Relaxed structures from a DFT study of the aqueous equilibrium [SbF4(H2O)]⁻ + F⁻ ⇌ [SbF5]²⁻ + H2O

They can include metastable forms and fragments. Learned potentials proposed many of the starting structures.

A dissolved species (5 F and 1 Sb atoms, charge -2, singlet), relaxed in B3LYP-D4 in a continuum of water:
6
pbc="F F F"
Sb -0.015 -0.249 -0.498
F -1.667 1.102 -0.75
F -1.329 -1.57 0.574
F 1.654 -1.307 0.348
F 0.043 0.653 1.304
F 1.313 1.372 -0.979

A dissolved species with 12 outer waters (5 F, 24 H, 12 O and 1 Sb atoms, charge -2, singlet), relaxed in B3LYP-D4 in a continuum of water:
42
pbc="F F F"
Sb -1.901 1.23 0.308
F -2.558 -0.41 -0.998
F -0.76 1.53 -1.324
F -0.172 0.024 0.836
F -0.782 2.865 1.065
F -3.117 2.64 -0.748
O 2.248 0.732 -0.066
H 2.167 1.562 -0.591
H 1.337 0.555 0.268
O -2.022 4.701 -2.049
H -2.655 5.432 -1.999
H -2.461 3.949 -1.581
O 1.272 -1.552 2.49
H 0.664 -0.977 1.973
H 2.128 -1.065 2.472
O -0.707 -1.865 -2.391
H -1.305 -1.262 -1.898
H 0.21 -1.644 -2.104
O 0.207 4.912 -0.363
H -0.105 4.209 0.252
H -0.539 4.974 -1.003
O -2.873 -2.58 0.591
H -2.828 -1.793 0.003
H -2.158 -3.167 0.246
O -0.844 -4.033 -0.639
H 0.005 -3.908 -0.159
H -0.814 -3.341 -1.342
O 1.944 -1.616 -1.567
H 2.131 -0.765 -1.111
H 1.908 -2.277 -0.841
O 1.568 2.871 -1.721
H 1.283 3.694 -1.262
H 0.733 2.359 -1.743
O 3.621 -0.04 2.161
H 4.37 -0.589 1.882
H 3.247 0.327 1.323
O 1.6 -3.424 0.565
H 2.27 -4.073 0.826
H 1.51 -2.796 1.333
O -2.276 -1.605 3.086
H -3.05 -1.813 3.629
H -2.492 -1.974 2.192
